Relaxed structures from a DFT study of the bcc Mo(110) / 7.1 H atoms per nm² / bcc Mo(110) junction

They can include metastable forms and reference structures, such as a clean host or a free molecule. Learned potentials proposed many of the starting structures, and made any amorphous part.

The stack (H4Mo80), relaxed in r2SCAN under constraints:
84
Lattice="7.7178 0 0 2.5726 7.2764 0 0 0 34" pbc="T T F"
Mo 3.859 0 6.5
Mo 1.286 0.91 6.5
Mo 6.431 1.819 6.5
Mo 3.859 2.729 6.5
Mo 1.286 3.638 6.5
Mo 6.431 4.548 6.5
Mo 3.859 5.457 6.5
Mo 9.004 6.367 6.5
Mo 0 0 8.728
Mo 5.145 0.91 8.728
Mo 2.573 1.819 8.728
Mo 7.718 2.729 8.728
Mo 5.145 3.638 8.728
Mo 2.573 4.548 8.728
Mo 7.718 5.457 8.728
Mo 5.145 6.367 8.728
Mo 3.858 0.001 10.958
Mo 1.286 0.911 10.956
Mo 6.432 1.821 10.955
Mo 3.86 2.729 10.958
Mo 9.002 3.639 10.958
Mo 6.432 4.546 10.957
Mo 3.857 5.456 10.954
Mo 9.005 6.368 10.957
Mo 0.005 0.006 13.185
Mo 5.148 0.915 13.184
Mo 2.568 1.825 13.191
Mo 7.724 2.72 13.189
Mo 5.14 3.638 13.186
Mo 2.571 4.543 13.184
Mo 7.72 5.458 13.186
Mo 5.137 6.368 13.173
Mo 3.838 0.062 15.377
Mo 1.267 0.935 15.442
Mo 6.439 1.821 15.427
Mo 3.853 2.745 15.436
Mo 1.296 3.619 15.438
Mo 6.465 4.476 15.385
Mo 3.816 5.438 15.416
Mo 9.05 6.352 15.389
H 5.487 5.885 16.093
H 7.717 6.838 16.584
Mo 0.005 0.004 17.714
Mo 5.113 1.023 17.727
Mo 2.55 1.849 17.715
Mo 7.721 2.706 17.716
Mo 5.116 3.607 17.696
Mo 2.584 4.559 17.715
Mo 7.809 5.344 17.677
Mo 5.039 6.489 17.786
H 6.097 5.061 18.318
H 7.681 6.793 18.833
Mo 3.805 0.051 20.045
Mo 1.259 0.944 20.002
Mo 6.43 1.845 19.992
Mo 3.844 2.759 19.987
Mo 9 3.642 19.976
Mo 3.838 5.468 20.004
Mo 9.035 6.374 20.026
Mo 6.425 4.532 20.059
Mo 7.712 0.021 22.236
Mo 5.137 0.931 22.235
Mo 2.557 1.841 22.231
Mo 7.711 2.746 22.238
Mo 5.129 3.655 22.24
Mo 2.562 4.562 22.232
Mo 7.71 5.475 22.241
Mo 5.126 6.386 22.242
Mo 3.848 0.019 24.465
Mo 1.275 0.928 24.465
Mo 6.42 1.838 24.465
Mo 3.848 2.747 24.465
Mo 8.993 3.657 24.465
Mo 6.42 4.566 24.465
Mo 3.848 5.476 24.465
Mo 8.993 6.385 24.465
Mo 7.706 0.019 26.693
Mo 5.134 0.928 26.693
Mo 2.561 1.838 26.693
Mo 7.706 2.747 26.693
Mo 5.134 3.657 26.693
Mo 2.561 4.566 26.693
Mo 7.706 5.476 26.693
Mo 5.134 6.385 26.693

The stack (H4Mo80), relaxed in r2SCAN under constraints:
84
Lattice="7.7178 0 0 2.5726 7.2764 0 0 0 34" pbc="T T F"
Mo 3.859 0 6.5
Mo 1.286 0.91 6.5
Mo 6.431 1.819 6.5
Mo 3.859 2.729 6.5
Mo 1.286 3.638 6.5
Mo 6.431 4.548 6.5
Mo 3.859 5.457 6.5
Mo 9.004 6.367 6.5
Mo 0 0 8.728
Mo 5.145 0.91 8.728
Mo 2.573 1.819 8.728
Mo 7.718 2.729 8.728
Mo 5.145 3.638 8.728
Mo 2.573 4.548 8.728
Mo 7.718 5.457 8.728
Mo 5.145 6.367 8.728
Mo 3.86 0.001 10.956
Mo 1.289 0.911 10.95
Mo 6.429 1.822 10.954
Mo 3.86 2.729 10.96
Mo 9.003 3.637 10.958
Mo 6.431 4.546 10.96
Mo 3.863 5.454 10.956
Mo 8.998 6.368 10.95
Mo 7.706 0.016 13.128
Mo 5.136 0.92 13.199
Mo 2.58 1.818 13.191
Mo 7.714 2.731 13.197
Mo 5.153 3.625 13.192
Mo 2.568 4.528 13.175
Mo 7.716 5.451 13.191
Mo 5.168 6.365 13.185
H 2.895 6.785 14.85
Mo 3.863 0 15.446
Mo 1.306 0.99 15.442
Mo 8.982 3.604 15.436
Mo 3.961 5.363 15.409
Mo 8.888 6.411 15.448
Mo 6.413 1.839 15.457
Mo 3.874 2.7 15.458
Mo 6.453 4.532 15.459
H 2.255 5.043 16.074
H 3.879 6.809 16.626
Mo 7.607 0.051 17.75
Mo 5.132 0.92 17.733
Mo 2.578 1.841 17.736
Mo 7.725 2.737 17.732
Mo 5.151 3.614 17.726
Mo 7.715 5.443 17.742
Mo 5.26 6.326 17.738
Mo 2.59 4.491 17.805
H 3.856 6.811 18.842
Mo 1.301 0.954 20.027
Mo 6.426 1.817 19.982
Mo 3.874 2.71 19.997
Mo 9 3.638 20
Mo 6.448 4.536 19.986
Mo 3.861 5.399 20.036
Mo 8.99 6.362 20.002
Mo 6.453 7.273 19.998
Mo 5.153 0.904 22.233
Mo 2.583 1.815 22.235
Mo 7.721 2.724 22.229
Mo 5.156 3.626 22.229
Mo 2.576 4.537 22.236
Mo 7.724 5.448 22.232
Mo 5.155 6.359 22.23
Mo 2.577 7.271 22.229
Mo 1.294 0.901 24.461
Mo 6.439 1.811 24.461
Mo 3.866 2.72 24.461
Mo 1.294 3.63 24.461
Mo 6.439 4.539 24.461
Mo 3.866 5.449 24.461
Mo 9.012 6.359 24.461
Mo 6.439 7.268 24.461
Mo 5.153 0.901 26.689
Mo 2.58 1.811 26.689
Mo 7.725 2.72 26.689
Mo 5.153 3.63 26.689
Mo 2.58 4.539 26.689
Mo 7.725 5.449 26.689
Mo 5.153 6.359 26.689
Mo 2.58 7.268 26.689

The stack (H4Mo80), relaxed in r2SCAN under constraints:
84
Lattice="7.7178 0 0 2.5726 7.2764 0 0 0 34" pbc="T T F"
Mo 3.859 0 6.5
Mo 1.286 0.91 6.5
Mo 6.431 1.819 6.5
Mo 3.859 2.729 6.5
Mo 1.286 3.638 6.5
Mo 6.431 4.548 6.5
Mo 3.859 5.457 6.5
Mo 9.004 6.367 6.5
Mo 0 0 8.728
Mo 5.145 0.91 8.728
Mo 2.573 1.819 8.728
Mo 7.718 2.729 8.728
Mo 5.145 3.638 8.728
Mo 2.573 4.548 8.728
Mo 7.718 5.457 8.728
Mo 5.145 6.367 8.728
Mo 6.424 1.818 10.946
Mo 1.288 3.636 10.949
Mo 3.85 0.001 10.957
Mo 1.297 0.906 10.956
Mo 3.864 2.721 10.958
Mo 6.432 4.548 10.96
Mo 3.854 5.466 10.957
Mo 9.01 6.369 10.957
Mo 7.778 2.699 13.15
Mo 0.016 0.033 13.181
Mo 5.099 0.869 13.202
Mo 2.592 1.807 13.22
Mo 5.098 3.695 13.193
Mo 2.584 4.497 13.161
Mo 7.699 5.504 13.174
Mo 5.136 6.378 13.216
H 6.108 2.286 13.828
H 7.724 4.093 14.383
H 2.519 5.886 14.36
Mo 3.851 0.018 15.501
Mo 1.284 0.91 15.5
Mo 3.856 2.721 15.499
Mo 1.392 3.58 15.502
Mo 6.329 4.607 15.506
Mo 3.886 5.454 15.54
Mo 6.449 1.776 15.571
Mo 8.943 6.42 15.55
H 7.723 4.095 16.613
Mo 5.127 0.926 17.778
Mo 2.582 1.815 17.76
Mo 7.709 2.686 17.813
Mo 5.13 3.638 17.778
Mo 2.582 4.553 17.774
Mo 7.717 5.506 17.809
Mo 5.134 6.379 17.765
Mo 2.581 7.268 17.776
Mo 3.852 0.006 20.004
Mo 1.287 0.911 20.004
Mo 6.424 1.817 20.01
Mo 3.853 2.732 20.004
Mo 9.004 3.64 20.004
Mo 6.426 4.552 20.006
Mo 3.858 5.461 20.004
Mo 9.006 6.376 20.009
Mo 7.717 0.003 22.237
Mo 5.14 0.913 22.237
Mo 2.57 1.824 22.235
Mo 7.715 2.732 22.235
Mo 5.142 3.641 22.235
Mo 2.57 4.552 22.235
Mo 7.716 5.461 22.236
Mo 5.142 6.37 22.234
Mo 3.856 0.004 24.464
Mo 1.283 0.914 24.464
Mo 6.429 1.823 24.464
Mo 3.856 2.733 24.464
Mo 9.001 3.642 24.464
Mo 6.429 4.552 24.464
Mo 3.856 5.461 24.464
Mo 9.001 6.371 24.464
Mo 7.715 0.004 26.692
Mo 5.142 0.914 26.692
Mo 2.57 1.823 26.692
Mo 7.715 2.733 26.692
Mo 5.142 3.642 26.692
Mo 2.57 4.552 26.692
Mo 7.715 5.461 26.692
Mo 5.142 6.371 26.692

The stack (H4Mo80), relaxed in r2SCAN under constraints:
84
Lattice="7.7178 0 0 2.5726 7.2764 0 0 0 34" pbc="T T F"
Mo 3.859 0 6.5
Mo 1.286 0.91 6.5
Mo 6.431 1.819 6.5
Mo 3.859 2.729 6.5
Mo 1.286 3.638 6.5
Mo 6.431 4.548 6.5
Mo 3.859 5.457 6.5
Mo 9.004 6.367 6.5
Mo 0 0 8.728
Mo 5.145 0.91 8.728
Mo 2.573 1.819 8.728
Mo 7.718 2.729 8.728
Mo 5.145 3.638 8.728
Mo 2.573 4.548 8.728
Mo 7.718 5.457 8.728
Mo 5.145 6.367 8.728
Mo 3.861 0.001 10.956
Mo 1.29 0.908 10.957
Mo 6.43 1.82 10.957
Mo 3.857 2.727 10.957
Mo 9.002 3.635 10.956
Mo 6.434 4.546 10.959
Mo 3.857 5.458 10.958
Mo 9.005 6.368 10.958
Mo 7.713 0.019 13.182
Mo 5.147 0.914 13.192
Mo 2.573 1.816 13.191
Mo 7.72 2.714 13.19
Mo 5.147 3.631 13.177
Mo 2.57 4.54 13.181
Mo 7.725 5.458 13.182
Mo 5.148 6.368 13.182
Mo 3.821 5.504 15.328
Mo 3.842 0.039 15.415
Mo 3.844 2.686 15.447
Mo 1.299 3.588 15.419
Mo 6.494 4.497 15.377
Mo 8.995 6.422 15.395
Mo 1.288 0.92 15.45
Mo 6.435 1.807 15.454
H 4.815 4.139 16.091
H 9.045 5.014 16.613
H 6.435 5.886 16.603
H 3.523 5.904 17.119
Mo 5.151 0.916 17.745
Mo 2.576 1.801 17.743
Mo 7.725 2.703 17.743
Mo 7.682 0.061 17.764
Mo 5.182 3.579 17.822
Mo 2.598 4.454 17.833
Mo 7.731 5.451 17.836
Mo 5.155 6.404 17.827
Mo 1.294 0.9 20.006
Mo 6.44 1.809 20.012
Mo 3.872 2.705 20.02
Mo 1.296 3.615 20.012
Mo 6.443 4.53 20.024
Mo 3.868 5.446 20.034
Mo 9.02 6.357 20.012
Mo 6.444 7.27 20.013
Mo 5.158 0.895 22.243
Mo 2.581 1.805 22.241
Mo 7.728 2.714 22.244
Mo 5.155 3.624 22.245
Mo 2.582 4.532 22.244
Mo 7.729 5.445 22.242
Mo 5.156 6.357 22.243
Mo 2.582 7.268 22.244
Mo 1.297 0.897 24.472
Mo 6.442 1.807 24.472
Mo 3.869 2.716 24.472
Mo 1.297 3.626 24.472
Mo 6.442 4.535 24.472
Mo 3.869 5.445 24.472
Mo 9.015 6.354 24.472
Mo 6.442 7.264 24.472
Mo 5.156 0.897 26.7
Mo 2.583 1.807 26.7
Mo 7.728 2.716 26.7
Mo 5.156 3.626 26.7
Mo 2.583 4.535 26.7
Mo 7.728 5.445 26.7
Mo 5.156 6.354 26.7
Mo 2.583 7.264 26.7

The stack (H4Mo80), relaxed in r2SCAN under constraints:
84
Lattice="7.7178 0 0 2.5726 7.2764 0 0 0 34" pbc="T T F"
Mo 3.859 0 6.5
Mo 1.286 0.91 6.5
Mo 6.431 1.819 6.5
Mo 3.859 2.729 6.5
Mo 1.286 3.638 6.5
Mo 6.431 4.548 6.5
Mo 3.859 5.457 6.5
Mo 9.004 6.367 6.5
Mo 0 0 8.728
Mo 5.145 0.91 8.728
Mo 2.573 1.819 8.728
Mo 7.718 2.729 8.728
Mo 5.145 3.638 8.728
Mo 2.573 4.548 8.728
Mo 7.718 5.457 8.728
Mo 5.145 6.367 8.728
Mo 1.287 0.908 10.955
Mo 6.43 1.815 10.955
Mo 3.858 2.729 10.959
Mo 1.287 3.638 10.958
Mo 6.431 4.551 10.955
Mo 3.86 5.458 10.958
Mo 9.006 6.369 10.961
Mo 6.43 7.275 10.96
Mo 5.143 0.909 13.192
Mo 2.573 1.81 13.188
Mo 7.715 2.722 13.173
Mo 5.149 3.64 13.176
Mo 2.571 4.554 13.19
Mo 7.719 5.462 13.184
Mo 5.141 6.372 13.188
Mo 2.582 7.275 13.19
Mo 1.299 0.883 15.445
Mo 6.481 1.786 15.398
Mo 3.87 2.73 15.368
Mo 8.962 3.6 15.354
Mo 6.404 4.587 15.365
Mo 3.869 5.476 15.45
Mo 9.009 6.417 15.419
Mo 6.422 7.265 15.457
H 5.176 2.312 16.594
H 2.568 3.195 16.586
H 8.987 4.983 16.597
H 6.766 4.059 17.106
Mo 0.005 0.014 17.744
Mo 5.139 6.387 17.741
Mo 5.162 0.877 17.774
Mo 2.564 1.765 17.781
Mo 7.765 2.656 17.784
Mo 5.099 3.688 17.832
Mo 2.616 4.587 17.823
Mo 7.688 5.519 17.805
Mo 3.853 0.008 20.01
Mo 1.292 0.899 20.011
Mo 6.433 1.825 20.005
Mo 3.858 2.726 20.015
Mo 9.003 3.645 20.01
Mo 6.431 4.554 20.026
Mo 3.86 5.479 20.018
Mo 9.009 6.374 20.01
Mo 7.716 0.008 22.241
Mo 5.148 0.915 22.239
Mo 2.571 1.824 22.239
Mo 7.721 2.731 22.239
Mo 5.144 3.642 22.241
Mo 2.575 4.553 22.239
Mo 7.719 5.464 22.241
Mo 5.149 6.373 22.243
Mo 3.859 0.006 24.469
Mo 1.287 0.916 24.469
Mo 6.432 1.825 24.469
Mo 3.859 2.735 24.469
Mo 9.005 3.644 24.469
Mo 6.432 4.554 24.469
Mo 3.859 5.463 24.469
Mo 9.005 6.373 24.469
Mo 7.718 0.006 26.697
Mo 5.146 0.916 26.697
Mo 2.573 1.825 26.697
Mo 7.718 2.735 26.697
Mo 5.146 3.644 26.697
Mo 2.573 4.554 26.697
Mo 7.718 5.463 26.697
Mo 5.146 6.373 26.697

The stack (H4Mo80), relaxed in r2SCAN under constraints:
84
Lattice="7.7178 0 0 2.5726 7.2764 0 0 0 34" pbc="T T F"
Mo 3.859 0 6.5
Mo 1.286 0.91 6.5
Mo 6.431 1.819 6.5
Mo 3.859 2.729 6.5
Mo 1.286 3.638 6.5
Mo 6.431 4.548 6.5
Mo 3.859 5.457 6.5
Mo 9.004 6.367 6.5
Mo 0 0 8.728
Mo 5.145 0.91 8.728
Mo 2.573 1.819 8.728
Mo 7.718 2.729 8.728
Mo 5.145 3.638 8.728
Mo 2.573 4.548 8.728
Mo 7.718 5.457 8.728
Mo 5.145 6.367 8.728
Mo 3.862 0.001 10.958
Mo 1.283 0.912 10.959
Mo 6.435 1.819 10.955
Mo 3.858 2.729 10.957
Mo 1.285 3.635 10.959
Mo 6.433 4.547 10.958
Mo 3.856 5.456 10.955
Mo 9.004 6.368 10.958
Mo 7.716 0.001 13.188
Mo 5.157 0.915 13.185
Mo 2.57 1.823 13.194
Mo 7.716 2.732 13.193
Mo 5.15 3.63 13.182
Mo 2.564 4.546 13.182
Mo 7.727 5.449 13.189
Mo 5.143 6.364 13.163
Mo 6.485 7.265 15.335
Mo 1.227 0.981 15.438
Mo 6.44 1.807 15.447
Mo 3.846 2.769 15.402
Mo 6.458 4.477 15.409
Mo 3.814 5.441 15.353
Mo 9.001 3.649 15.459
Mo 9.023 6.37 15.451
H 4.796 6.863 16.089
H 3.855 1.345 16.59
H 6.438 5.912 16.614
H 4.219 5.007 17.117
Mo 7.702 0.016 17.749
Mo 7.719 2.732 17.742
Mo 5.2 0.9 17.79
Mo 2.535 1.871 17.792
Mo 5.192 3.575 17.77
Mo 2.537 4.547 17.762
Mo 7.768 5.428 17.778
Mo 5.14 6.427 17.89
Mo 3.876 0.013 20.022
Mo 1.278 0.928 20.014
Mo 6.452 1.821 20.005
Mo 3.864 2.738 20.004
Mo 1.289 3.645 20.007
Mo 6.44 4.552 20.005
Mo 3.859 5.463 20.025
Mo 9.017 6.373 20.008
Mo 0.008 0.006 22.239
Mo 5.158 0.921 22.239
Mo 2.581 1.827 22.237
Mo 7.724 2.74 22.238
Mo 5.155 3.643 22.237
Mo 2.578 4.552 22.24
Mo 7.727 5.465 22.238
Mo 5.153 6.376 22.239
Mo 3.867 0.009 24.467
Mo 1.295 0.918 24.467
Mo 6.44 1.828 24.467
Mo 3.867 2.737 24.467
Mo 1.295 3.647 24.467
Mo 6.44 4.556 24.467
Mo 3.867 5.466 24.467
Mo 9.012 6.376 24.467
Mo 0.008 0.009 26.695
Mo 5.153 0.918 26.695
Mo 2.581 1.828 26.695
Mo 7.726 2.737 26.695
Mo 5.153 3.647 26.695
Mo 2.581 4.556 26.695
Mo 7.726 5.466 26.695
Mo 5.153 6.376 26.695

The stack (H4Mo80), relaxed in r2SCAN under constraints:
84
Lattice="7.7178 0 0 2.5726 7.2764 0 0 0 34" pbc="T T F"
Mo 3.859 0 6.5
Mo 1.286 0.91 6.5
Mo 6.431 1.819 6.5
Mo 3.859 2.729 6.5
Mo 1.286 3.638 6.5
Mo 6.431 4.548 6.5
Mo 3.859 5.457 6.5
Mo 9.004 6.367 6.5
Mo 0 0 8.728
Mo 5.145 0.91 8.728
Mo 2.573 1.819 8.728
Mo 7.718 2.729 8.728
Mo 5.145 3.638 8.728
Mo 2.573 4.548 8.728
Mo 7.718 5.457 8.728
Mo 5.145 6.367 8.728
Mo 1.284 0.91 10.959
Mo 6.432 1.818 10.958
Mo 3.858 2.729 10.957
Mo 1.288 3.638 10.958
Mo 6.431 4.551 10.959
Mo 3.861 5.458 10.958
Mo 9.005 6.367 10.955
Mo 6.433 7.275 10.958
Mo 5.146 0.905 13.181
Mo 2.576 1.814 13.179
Mo 7.711 2.734 13.183
Mo 5.15 3.638 13.184
Mo 2.569 4.556 13.18
Mo 7.727 5.458 13.187
Mo 5.138 6.374 13.194
Mo 2.575 7.267 13.19
Mo 1.241 0.921 15.413
Mo 6.446 1.767 15.397
Mo 3.838 2.763 15.366
Mo 1.311 3.625 15.381
Mo 6.411 4.598 15.402
Mo 3.854 5.454 15.449
Mo 9.015 6.363 15.439
Mo 6.481 7.255 15.394
H 2.592 0.475 16.586
H 6.422 3.18 16.592
H 4.196 2.256 17.11
H 8.671 4.082 17.135
Mo 10.283 7.262 17.742
Mo 5.196 0.843 17.77
Mo 2.529 1.853 17.812
Mo 7.719 2.644 17.807
Mo 5.129 3.709 17.81
Mo 2.612 4.585 17.759
Mo 7.686 5.516 17.757
Mo 5.144 6.335 17.778
Mo 3.85 0.01 20.005
Mo 1.287 0.899 20.013
Mo 6.424 1.817 20.012
Mo 3.861 2.728 20.025
Mo 8.999 3.65 20.02
Mo 6.438 4.546 20.009
Mo 3.851 5.467 20.016
Mo 9.013 6.356 20.005
Mo 7.714 0.002 22.24
Mo 5.146 0.905 22.239
Mo 2.568 1.821 22.239
Mo 7.717 2.727 22.239
Mo 5.144 3.64 22.241
Mo 2.573 4.548 22.24
Mo 7.714 5.463 22.238
Mo 5.146 6.364 22.239
Mo 3.857 0.001 24.467
Mo 1.285 0.91 24.467
Mo 6.43 1.82 24.467
Mo 3.857 2.729 24.467
Mo 9.003 3.639 24.467
Mo 6.43 4.548 24.467
Mo 3.857 5.458 24.467
Mo 9.003 6.368 24.467
Mo 7.716 0.001 26.695
Mo 5.144 0.91 26.695
Mo 2.571 1.82 26.695
Mo 7.716 2.729 26.695
Mo 5.144 3.639 26.695
Mo 2.571 4.548 26.695
Mo 7.716 5.458 26.695
Mo 5.144 6.368 26.695

The stack (H4Mo80), relaxed in r2SCAN under constraints:
84
Lattice="7.7178 0 0 2.5726 7.2764 0 0 0 34" pbc="T T F"
Mo 3.859 0 6.5
Mo 1.286 0.91 6.5
Mo 6.431 1.819 6.5
Mo 3.859 2.729 6.5
Mo 1.286 3.638 6.5
Mo 6.431 4.548 6.5
Mo 3.859 5.457 6.5
Mo 9.004 6.367 6.5
Mo 0 0 8.728
Mo 5.145 0.91 8.728
Mo 2.573 1.819 8.728
Mo 7.718 2.729 8.728
Mo 5.145 3.638 8.728
Mo 2.573 4.548 8.728
Mo 7.718 5.457 8.728
Mo 5.145 6.367 8.728
Mo 3.852 0.006 10.96
Mo 1.291 0.903 10.962
Mo 6.427 1.814 10.953
Mo 3.857 2.726 10.952
Mo 9.003 3.639 10.958
Mo 6.435 4.548 10.951
Mo 3.854 5.462 10.955
Mo 9.011 6.37 10.957
Mo 5.118 3.662 13.132
Mo 5.137 0.901 13.197
Mo 2.579 1.82 13.207
Mo 7.733 2.667 13.157
Mo 2.58 4.544 13.204
Mo 7.72 5.513 13.16
Mo 5.138 6.367 13.213
Mo 2.58 7.265 13.2
H 7.694 4.094 14.331
H 5.477 3.179 14.873
Mo 3.852 0.011 15.46
Mo 1.295 0.888 15.458
Mo 6.466 1.741 15.462
Mo 3.807 2.708 15.488
Mo 1.33 3.617 15.495
Mo 6.409 4.627 15.539
Mo 3.838 5.476 15.464
Mo 9.014 6.371 15.464
Mo 5.103 0.872 17.708
Mo 2.58 1.816 17.737
Mo 7.781 2.685 17.655
Mo 5.083 3.703 17.734
Mo 2.576 4.558 17.732
Mo 7.712 5.509 17.7
Mo 5.122 6.387 17.738
Mo 2.585 7.255 17.731
H 6.108 2.292 18.323
H 7.705 4.073 18.867
Mo 3.858 0.01 19.989
Mo 1.282 0.91 19.983
Mo 3.845 2.731 19.997
Mo 1.336 3.625 20.034
Mo 6.376 4.589 20.04
Mo 3.848 5.47 19.996
Mo 9.002 6.38 19.992
Mo 6.441 1.789 20.064
Mo 0.003 0.001 22.239
Mo 5.137 0.914 22.242
Mo 2.575 1.819 22.235
Mo 7.715 2.736 22.244
Mo 5.138 3.643 22.244
Mo 2.574 4.557 22.239
Mo 7.718 5.462 22.237
Mo 5.136 6.378 22.233
Mo 3.856 0.006 24.467
Mo 1.283 0.916 24.467
Mo 6.429 1.825 24.467
Mo 3.856 2.735 24.467
Mo 9.001 3.644 24.467
Mo 6.429 4.554 24.467
Mo 3.856 5.464 24.467
Mo 9.001 6.373 24.467
Mo 7.715 0.006 26.695
Mo 5.142 0.916 26.695
Mo 2.57 1.825 26.695
Mo 7.715 2.735 26.695
Mo 5.142 3.644 26.695
Mo 2.57 4.554 26.695
Mo 7.715 5.464 26.695
Mo 5.142 6.373 26.695

The stack (H4Mo80), relaxed in r2SCAN under constraints:
84
Lattice="7.7178 0 0 2.5726 7.2764 0 0 0 34" pbc="T T F"
Mo 3.859 0 6.5
Mo 1.286 0.91 6.5
Mo 6.431 1.819 6.5
Mo 3.859 2.729 6.5
Mo 1.286 3.638 6.5
Mo 6.431 4.548 6.5
Mo 3.859 5.457 6.5
Mo 9.004 6.367 6.5
Mo 0 0 8.728
Mo 5.145 0.91 8.728
Mo 2.573 1.819 8.728
Mo 7.718 2.729 8.728
Mo 5.145 3.638 8.728
Mo 2.573 4.548 8.728
Mo 7.718 5.457 8.728
Mo 5.145 6.367 8.728
Mo 3.857 0.001 10.958
Mo 1.289 0.913 10.954
Mo 6.433 1.821 10.958
Mo 3.86 2.728 10.961
Mo 9.003 3.639 10.957
Mo 6.429 4.545 10.955
Mo 3.86 5.457 10.957
Mo 9.006 6.365 10.957
Mo 0.006 0.006 13.179
Mo 5.143 0.912 13.178
Mo 2.571 1.825 13.194
Mo 7.72 2.734 13.185
Mo 5.145 3.639 13.195
Mo 2.579 4.537 13.186
Mo 7.712 5.455 13.18
Mo 5.138 6.367 13.182
Mo 9.031 6.329 15.333
Mo 1.29 0.915 15.424
Mo 6.465 1.878 15.422
Mo 3.851 2.74 15.44
Mo 1.287 3.622 15.429
Mo 6.422 4.554 15.424
Mo 3.878 5.452 15.425
Mo 6.361 7.263 15.421
H 5.471 0.446 16.032
H 9.305 5.926 17.107
Mo 0.107 0.061 17.679
Mo 5.056 0.97 17.747
Mo 2.561 1.826 17.71
Mo 7.711 2.742 17.7
Mo 5.143 3.643 17.708
Mo 2.639 4.494 17.694
Mo 7.591 5.434 17.691
Mo 5.129 6.372 17.707
H 6.446 0.457 18.845
H 8.974 4.985 18.851
Mo 3.821 0.005 19.991
Mo 1.289 0.907 19.992
Mo 6.418 1.884 20.027
Mo 3.846 2.734 19.979
Mo 1.276 3.581 20.026
Mo 6.395 4.563 19.992
Mo 3.865 5.464 19.978
Mo 8.988 6.37 20.081
Mo 7.71 0.008 22.238
Mo 5.126 0.919 22.232
Mo 2.561 1.82 22.233
Mo 7.705 2.734 22.24
Mo 5.129 3.647 22.23
Mo 2.564 4.547 22.233
Mo 7.697 5.458 22.238
Mo 5.129 6.371 22.234
Mo 3.845 0.005 24.463
Mo 1.272 0.914 24.463
Mo 6.417 1.824 24.463
Mo 3.845 2.733 24.463
Mo 8.99 3.643 24.463
Mo 6.417 4.553 24.463
Mo 3.845 5.462 24.463
Mo 8.99 6.372 24.463
Mo 7.704 0.005 26.691
Mo 5.131 0.914 26.691
Mo 2.558 1.824 26.691
Mo 7.704 2.733 26.691
Mo 5.131 3.643 26.691
Mo 2.558 4.553 26.691
Mo 7.704 5.462 26.691
Mo 5.131 6.372 26.691

The stack (H4Mo80), relaxed in r2SCAN under constraints:
84
Lattice="7.7178 0 0 2.5726 7.2764 0 0 0 34" pbc="T T F"
Mo 3.859 0 6.5
Mo 1.286 0.91 6.5
Mo 6.431 1.819 6.5
Mo 3.859 2.729 6.5
Mo 1.286 3.638 6.5
Mo 6.431 4.548 6.5
Mo 3.859 5.457 6.5
Mo 9.004 6.367 6.5
Mo 0 0 8.728
Mo 5.145 0.91 8.728
Mo 2.573 1.819 8.728
Mo 7.718 2.729 8.728
Mo 5.145 3.638 8.728
Mo 2.573 4.548 8.728
Mo 7.718 5.457 8.728
Mo 5.145 6.367 8.728
Mo 3.859 0.001 10.959
Mo 1.288 0.91 10.957
Mo 6.429 1.824 10.956
Mo 3.862 2.729 10.957
Mo 1.286 3.639 10.96
Mo 6.43 4.545 10.959
Mo 3.858 5.456 10.955
Mo 9.002 6.362 10.954
Mo 5.151 0.911 13.185
Mo 2.576 1.828 13.183
Mo 7.716 2.73 13.192
Mo 5.139 3.649 13.192
Mo 2.582 4.541 13.187
Mo 7.714 5.454 13.187
Mo 5.149 6.354 13.185
Mo 10.286 7.273 13.164
Mo 1.288 0.88 15.334
Mo 3.871 0.007 15.373
Mo 6.374 1.901 15.425
Mo 9 3.681 15.424
Mo 9.035 6.302 15.384
Mo 3.866 2.749 15.451
Mo 6.422 4.541 15.46
Mo 3.874 5.424 15.454
H 7.364 0.493 16.107
H 2.568 0.46 16.602
H 1.284 2.242 16.605
H 7.747 6.837 16.6
Mo 2.58 4.562 17.746
Mo 5.145 0.965 17.809
Mo 2.623 1.858 17.83
Mo 7.67 2.753 17.791
Mo 5.142 3.649 17.751
Mo 7.729 5.414 17.781
Mo 5.137 6.309 17.787
Mo 2.591 7.243 17.844
Mo 1.291 0.913 20.019
Mo 6.433 1.827 20.019
Mo 3.867 2.744 20.015
Mo 1.293 3.64 20.006
Mo 6.43 4.547 20.009
Mo 3.866 5.449 20.016
Mo 9.006 6.367 20.013
Mo 6.441 7.272 20.009
Mo 0.005 0.001 22.241
Mo 5.149 0.912 22.24
Mo 2.58 1.822 22.239
Mo 7.722 2.731 22.241
Mo 5.151 3.642 22.245
Mo 2.575 4.552 22.241
Mo 7.723 5.458 22.24
Mo 5.149 6.368 22.239
Mo 3.863 0.003 24.47
Mo 1.291 0.913 24.47
Mo 6.436 1.822 24.47
Mo 3.863 2.732 24.47
Mo 1.291 3.641 24.47
Mo 6.436 4.551 24.47
Mo 3.863 5.46 24.47
Mo 9.009 6.37 24.47
Mo 0.005 0.003 26.698
Mo 5.15 0.913 26.698
Mo 2.577 1.822 26.698
Mo 7.722 2.732 26.698
Mo 5.15 3.641 26.698
Mo 2.577 4.551 26.698
Mo 7.722 5.46 26.698
Mo 5.15 6.37 26.698
